Relaxed structures from a DFT study of interstitial H near the interface of Al2O3 on GaN(0001)

They can include metastable forms and reference structures, such as a clean host or a free molecule. Learned potentials proposed many of the starting structures, and made any amorphous part.

A periodic cell (Al52Ga75H5N75O79, charge -1), relaxed in r2SCAN:
286
Lattice="11.4785 0 0 -0.4415 11.47 0 -0.3313 -0.3754 23.6772" pbc="T T T"
N 7.862 5.498 0.043
N 0.795 10.096 0.04
N 8.74 2.461 0.11
N 2.526 3.999 0.084
N 10.958 4.797 0.081
N 6.964 8.551 0.145
N 6.54 0.173 0.228
N 0.336 1.693 0.186
N 4.753 6.265 0.187
N 1.687 7.064 0.236
N 10.053 7.834 0.239
N 3.905 9.361 0.172
N 9.157 10.891 0.274
Ga 5.155 1.482 0.667
Ga 2.157 2.192 0.7
Ga 10.478 3.028 0.743
Ga 7.352 3.74 0.669
Ga 2.546 10.623 0.735
Ga 8.303 0.733 0.839
Ga 4.309 4.466 0.752
Ga 1.219 5.246 0.778
Ga 9.587 6.012 0.769
Ga 6.561 6.751 0.773
Ga 3.479 7.575 0.809
Ga 0.338 8.358 0.808
Ga 5.668 9.825 0.811
Ga 10.967 11.341 0.789
Ga 8.696 9.076 0.854
N 5.183 1.446 2.665
N 2.109 2.207 2.674
N 10.502 2.983 2.706
N 7.393 3.734 2.675
N 4.304 4.494 2.718
N 1.225 5.27 2.73
N 9.613 6.023 2.734
N 6.529 6.792 2.735
N 2.54 10.625 2.706
N 10.952 11.382 2.735
N 8.287 0.697 2.771
N 3.434 7.568 2.751
N 0.35 8.335 2.753
N 8.725 9.092 2.788
N 5.647 9.858 2.754
Ga 3.428 0.94 3.337
Ga 5.638 3.221 3.331
Ga 6.506 0.189 3.358
Ga 0.348 1.707 3.35
Ga 8.728 2.492 3.358
Ga 2.543 3.984 3.355
Ga 10.94 4.759 3.374
Ga 7.844 5.505 3.352
Ga 4.76 6.278 3.355
Ga 1.668 7.05 3.382
Ga 10.057 7.807 3.379
Ga 6.958 8.574 3.394
Ga 3.868 9.361 3.365
Ga 0.792 10.115 3.391
Ga 9.178 10.885 3.384
N 6.515 0.187 5.312
N 3.416 0.944 5.3
N 0.341 1.702 5.312
N 8.738 2.479 5.319
N 5.639 3.233 5.296
N 2.534 3.993 5.318
N 10.938 4.758 5.333
N 7.845 5.523 5.31
N 4.755 6.296 5.314
N 1.659 7.05 5.334
N 10.057 7.812 5.334
N 6.963 8.592 5.341
N 3.862 9.362 5.32
N 0.778 10.111 5.339
N 9.18 10.884 5.336
Ga 5.18 1.454 5.939
Ga 4.308 4.507 5.931
Ga 11.385 -0.076 5.985
Ga 8.289 0.69 5.95
Ga 2.096 2.212 5.973
Ga 10.505 2.973 5.977
Ga 7.405 3.745 5.953
Ga 1.218 5.27 5.986
Ga 9.606 6.029 5.967
Ga 6.527 6.8 5.951
Ga 3.426 7.572 5.95
Ga 0.338 8.326 5.984
Ga 8.74 9.096 5.971
Ga 5.632 9.873 5.953
Ga 2.538 10.636 5.967
N -0.084 -0.082 7.941
N 8.295 0.683 7.902
N 5.165 1.459 7.884
N 2.087 2.218 7.936
N 10.515 2.966 7.938
N 7.41 3.748 7.907
N 4.303 4.521 7.881
N 9.598 6.027 7.918
N 6.534 6.819 7.901
N 3.418 7.581 7.902
N 0.337 8.319 7.938
N 8.752 9.097 7.922
N 5.626 9.886 7.902
N 2.523 10.64 7.917
N 1.207 5.276 7.956
Ga 6.513 0.215 8.527
Ga 8.739 2.462 8.548
Ga 5.629 3.238 8.501
Ga 4.761 6.312 8.498
Ga 6.969 8.621 8.527
Ga 3.852 9.374 8.533
Ga 3.411 0.945 8.577
Ga 0.339 1.682 8.633
Ga 2.551 3.999 8.556
Ga 10.9 4.761 8.591
Ga 7.837 5.537 8.575
Ga 1.668 7.066 8.587
Ga 10.053 7.795 8.59
Ga 0.776 10.094 8.606
Ga 9.186 10.885 8.576
N 5.626 3.25 10.431
N 4.771 6.334 10.43
N 6.497 0.269 10.461
N 3.386 0.948 10.53
N 8.748 2.466 10.486
N 2.576 4.012 10.522
N 7.803 5.545 10.543
N 10.047 7.762 10.535
N 6.964 8.674 10.467
N 3.839 9.395 10.476
N 9.203 10.889 10.52
N 0.337 1.653 10.629
N 10.872 4.761 10.557
N 1.695 7.056 10.569
N 0.779 10.039 10.559
Ga 4.37 4.555 11.047
Ga 5.616 9.965 11.032
Ga 5.15 1.504 11.142
Ga 7.389 3.723 11.06
Ga 1.202 5.258 11.077
Ga 6.501 6.88 11.105
Ga 3.482 7.612 11.096
Ga 8.757 9.114 11.113
Ga 8.279 0.68 11.175
Ga 2.109 2.24 11.212
Ga 10.482 2.954 11.175
Ga 2.509 10.631 11.195
Ga 9.539 6.03 11.307
Ga 0.316 8.26 11.257
Ga -0.528 11.288 11.296
H 8.294 0.605 12.707
O 5.293 10.157 12.843
O 7.315 3.324 12.871
O 4.815 4.72 12.893
O 0.963 5.169 12.893
O 6.536 7.389 12.894
O 3.961 7.553 12.912
O 9.007 8.948 12.937
O 4.86 1.775 12.959
O 1.863 2.566 13.035
O 10.415 3.051 13.107
O 0.177 7.921 13.113
O -0.305 10.753 13.086
O 2.495 10.851 13.058
O 9.044 6.104 13.157
Al 8.131 7.629 13.722
Al 5.297 8.602 13.735
Al 5.621 3.216 13.751
Al 4.089 6.04 13.826
Al 8.743 2.91 13.89
Al 0.514 3.711 13.871
Al 4.089 11.108 13.936
Al 0.833 6.537 14.109
Al 10.554 9.225 14.068
Al 1.093 11.112 14.315
Al 2.822 2.386 14.531
O 2.509 6.077 14.678
O 8.686 1.339 14.753
O 6.832 8.624 14.888
O 4.216 9.487 14.943
O 4.165 3.497 14.973
O -0.227 5.243 15.007
Al 9.37 5.736 14.977
O 5.608 0.458 15.07
O 3.143 0.706 15.134
O 9.496 7.633 15.114
O 0.445 0.813 15.183
O 6.67 2.955 15.235
O 8.946 4.036 15.172
O 0.64 9.659 15.233
O 9.392 10.267 15.176
O 4.847 6.627 15.347
Al 10.175 0.508 15.378
O 1.41 3.133 15.371
H 0.592 7.416 15.469
Al 7.085 1.177 15.628
O 7.43 5.949 15.613
Al 7.942 9.626 15.94
Al 3.206 6.54 16.235
Al 6.441 7.319 16.177
Al 7.456 4.232 16.278
Al 4.569 0.849 16.523
Al 0.636 2.038 16.644
Al 3.991 9.234 16.647
O 7.298 11.099 16.596
Al 4.37 3.91 16.701
Al 0.826 8.618 16.73
O 10.342 1.507 16.83
Al -0.119 5.264 16.828
O 2.628 8.106 16.76
O 9.627 5.807 16.928
Al 9.506 7.589 17.129
O 7.852 8.265 17.099
O 6.195 1.456 17.248
O 3.833 2.336 17.274
O 5.926 4.491 17.365
O 3.258 5.187 17.359
O 5.237 8.078 17.356
O 10.593 8.968 17.36
O 0.074 3.641 17.513
O 3.992 10.784 17.487
O 0.407 6.735 17.635
O 8.477 3.809 17.777
Al 9.546 2.472 18.038
Al 7.176 0.365 18.111
O 1.55 1.41 18.101
O 1.537 9.754 18.405
Al 9.014 5.348 18.726
O 8.514 1.196 18.787
Al 3.265 2.296 18.948
O 9.552 7.157 18.993
Al 10.326 9.403 19.045
Al 1.583 -0.086 19.101
Al 5.049 7.688 19.085
Al 5.884 4.607 19.183
O 2.156 3.684 19.341
O 5.935 10.784 19.27
O -0.598 11.083 19.263
Al 0.329 3.486 19.377
Al 2.957 5.32 19.383
O 4.673 5.999 19.396
O 8.717 10.146 19.38
Al 4.12 10.655 19.391
O 10.582 2.217 19.485
O 10.664 4.925 19.456
Al -0.142 6.675 19.524
O 3.754 8.837 19.474
O 3.396 0.579 19.589
O 1.81 6.641 19.63
Al 1.929 8.439 19.633
Al 9.897 0.533 19.695
O 4.805 3.247 19.668
O 7.502 5.167 19.724
O 6.499 8.087 19.93
Al 7.151 9.664 19.855
O 0.076 8.481 19.992
O 1.573 -0.286 21.12
O 0.551 3.615 21.299
O 3.103 5.073 21.326
O 3.99 10.634 21.346
O 9.346 0.643 21.423
O 6.727 2.073 21.356
Al 5.23 2.933 21.543
O 10.816 6.33 21.473
O 2.009 8.68 21.468
O 3.402 2.26 21.554
O 8.962 3.856 21.578
O 5.808 4.755 21.56
Al 7.599 5.123 21.648
O 7.266 9.741 21.629
Al 3.146 0.444 21.669
O 8.026 6.911 21.72
O 4.829 7.627 21.74
O 10.058 9.279 21.738
Al 10.622 4.562 21.837
Al 0.469 9.603 21.757
Al 8.349 2.14 21.896
Al 2.241 3.623 21.867
Al 6.639 8.058 21.881
Al 4.49 5.88 22.006
Al 3.65 8.995 21.981
Al 9.669 7.512 22.06
Al 8.783 10.477 22.128
H -0.01 1.296 22.841
H 6.237 -0.227 22.883
H 1.341 6.716 22.891
N 3.087 0.508 23.656
N 5.256 2.862 23.657
